Relaxed structures: Pm-3m KMgF3(110) on Pnma GdScO3(100)

2 cells of KMgF3(110) on 1 of GdScO3(100), with [1-10] along [001]; the film is strained by +0.1% and −2.4% in the plane and +1.0% along its normal. The learned potential PET-MAD placed the film on the substrate, for up to three pairs of terminations. DFT then relaxed up to 6 Å on each side of the interface, with the rest of the substrate held and the rest of the film rigid, and the same atoms of each slab alone.

The interface (42 F, 14 Gd, 14 K, 14 Mg, 42 O and 14 Sc atoms), relaxed in r2SCAN+rVV10:
140
Lattice="5.4513 0 0 0 7.9097 0 0 0 53.76" pbc="T T F"
O 3.458 0.139 7.416
O 3.458 3.818 7.415
O 0.577 1.98 7.862
Gd 2.818 5.934 8.095
Sc 5.276 0.117 8.268
Sc 5.275 3.841 8.267
Gd 2.663 1.981 8.409
O 4.933 5.934 8.434
O 1.576 4.501 9.358
O 1.577 7.364 9.358
O 4.427 0.512 10.012
O 4.426 3.441 10.01
O 2.001 1.978 10.684
Gd 0.15 5.933 10.685
Sc 2.69 0.018 11.036
Sc 2.69 3.937 11.037
O 3.405 5.933 11.279
Gd 5.339 1.978 11.427
O 1.065 4.496 12.19
O 1.067 7.369 12.19
O 3.767 0.512 12.781
O 3.767 3.443 12.781
Gd 2.626 5.932 13.536
O 0.68 1.977 13.595
Sc 0 0 13.894
Sc 0 3.955 13.894
O 4.771 5.932 14.194
Gd 2.825 1.977 14.252
O 1.685 4.467 15.008
O 1.685 7.398 15.008
O 4.41 0.512 15.651
O 4.41 3.443 15.651
Gd 0.1 5.932 16.406
O 2.046 1.977 16.465
Sc 2.726 0 16.764
Sc 2.726 3.955 16.764
Gd 5.352 1.977 17.122
O 3.406 5.932 17.064
O 1.041 4.467 17.878
O 1.041 7.398 17.878
O 3.767 0.512 18.521
O 3.767 3.443 18.521
O 0.68 1.977 19.335
Gd 2.626 5.932 19.276
Sc 0 0 19.634
Sc 0 3.955 19.634
O 4.771 5.932 19.934
Gd 2.825 1.977 19.992
O 1.685 4.467 20.748
O 1.685 7.398 20.748
O 4.409 0.507 21.372
O 4.409 3.447 21.372
Gd 0.107 5.932 22.132
O 2.061 1.977 22.228
Sc 2.745 3.96 22.497
Sc 2.745 7.904 22.497
O 3.408 5.932 22.819
Gd 5.334 1.977 22.863
O 1.066 4.471 23.603
O 1.066 7.393 23.603
O 3.814 0.53 24.21
O 3.814 3.424 24.21
O 0.618 1.977 25.093
Gd 2.658 5.932 25.06
Sc 0.064 4.022 25.316
Sc 0.064 7.841 25.316
Gd 2.759 1.977 25.64
O 4.804 5.932 25.595
O 1.795 4.216 26.399
O 1.795 7.648 26.399
F 4.3 0.474 26.956
F 4.3 3.48 26.956
F 2.575 1.977 28.076
Mg 2.783 4.012 28.14
Mg 2.783 7.852 28.14
K 0.144 5.931 28.18
F 2.994 5.932 28.312
K 0.093 1.977 28.456
F 1.399 3.993 29.572
F 1.398 7.871 29.571
F 4.099 0.082 29.653
F 4.1 3.872 29.653
K 2.783 1.977 31.043
Mg 0.051 3.964 31.031
F 0.034 5.932 31.014
K 2.787 5.932 31.025
Mg 0.051 7.9 31.031
F 0.096 1.977 31.081
F 1.43 3.971 32.432
F 1.43 7.893 32.432
F 4.155 -0.001 32.459
F 4.155 3.954 32.459
Mg 2.782 -0.001 33.861
K 0.056 1.977 33.861
F 2.782 1.977 33.861
Mg 2.782 3.954 33.861
K 0.056 5.932 33.861
F 2.782 5.932 33.861
F 1.419 -0.001 35.272
F 4.145 -0.001 35.272
F 1.419 3.954 35.272
F 4.145 3.954 35.272
Mg 0.056 -0.001 36.682
F 0.056 1.977 36.682
K 2.782 1.977 36.682
Mg 0.056 3.954 36.682
F 0.056 5.932 36.682
K 2.782 5.932 36.682
F 1.419 -0.001 38.093
F 4.145 -0.001 38.093
F 1.419 3.954 38.093
F 4.145 3.954 38.093
Mg 2.782 -0.001 39.503
K 0.056 1.977 39.503
F 2.782 1.977 39.503
Mg 2.782 3.954 39.503
K 0.056 5.932 39.503
F 2.782 5.932 39.503
F 1.419 -0.001 40.914
F 4.145 -0.001 40.914
F 1.419 3.954 40.914
F 4.145 3.954 40.914
Mg 0.05 0 42.34
F 0.063 1.977 42.329
K 2.756 1.975 42.301
Mg 0.05 3.955 42.34
F 0.063 5.932 42.329
K 2.756 5.93 42.301
F 4.035 0 43.616
F 4.035 3.955 43.616
F 1.29 0.001 43.887
F 1.29 3.956 43.887
Mg 2.829 0.001 45.086
Mg 2.829 3.956 45.086
F 2.566 1.978 45.199
F 2.566 5.933 45.199
K 5.377 1.98 45.353
K 5.377 5.935 45.353
F 4.167 0.002 46.383
F 4.167 3.956 46.383

The strained slab of Pm-3m KMgF3(110) alone (42 F, 14 K and 14 Mg atoms), relaxed in r2SCAN+rVV10:
70
Lattice="5.4513 0 0 0 7.9097 0 0 0 33.6" pbc="T T F"
F 4.208 -0.001 7.117
F 4.208 3.954 7.117
K 5.374 1.978 8.183
K 5.374 5.932 8.183
F 2.561 1.976 8.272
F 2.561 5.931 8.272
Mg 2.832 3.954 8.36
Mg 2.832 7.909 8.36
F 1.302 3.954 9.588
F 1.302 7.908 9.588
F 4.025 3.953 9.857
F 4.025 7.908 9.857
F 0.054 1.976 11.13
Mg 0.047 3.953 11.128
F 0.054 5.931 11.13
Mg 0.047 7.908 11.128
K 2.751 1.975 11.15
K 2.751 5.93 11.15
F 1.439 3.953 12.518
F 1.439 7.908 12.518
F 4.171 3.952 12.588
F 4.171 7.907 12.588
K 0.054 1.975 13.969
F 2.78 1.975 13.969
Mg 2.78 3.952 13.969
K 0.054 5.93 13.969
F 2.78 5.93 13.969
Mg 2.78 7.907 13.969
F 1.417 3.952 15.379
F 4.142 3.952 15.379
F 1.417 7.907 15.379
F 4.142 7.907 15.379
F 0.054 1.975 16.79
K 2.78 1.975 16.79
Mg 0.054 3.952 16.79
F 0.054 5.93 16.79
K 2.78 5.93 16.79
Mg 0.054 7.907 16.79
F 1.417 3.952 18.2
F 4.142 3.952 18.2
F 1.417 7.907 18.2
F 4.142 7.907 18.2
K 0.054 1.975 19.611
F 2.78 1.975 19.611
Mg 2.78 3.952 19.611
K 0.054 5.93 19.611
F 2.78 5.93 19.611
Mg 2.78 7.907 19.611
F 1.417 3.952 21.021
F 4.142 3.952 21.021
F 1.417 7.907 21.021
F 4.142 7.907 21.021
F 0.061 1.975 22.436
K 2.754 1.973 22.409
Mg 0.048 3.953 22.448
F 0.061 5.93 22.436
K 2.754 5.928 22.409
Mg 0.048 7.908 22.448
F 4.033 3.953 23.723
F 4.033 7.908 23.723
F 1.287 3.954 23.995
F 1.287 7.909 23.995
Mg 2.827 3.954 25.194
Mg 2.827 7.909 25.194
F 2.563 1.976 25.307
F 2.563 5.931 25.307
K 5.374 1.978 25.46
K 5.374 5.933 25.46
F 4.164 0 26.491
F 4.164 3.955 26.491
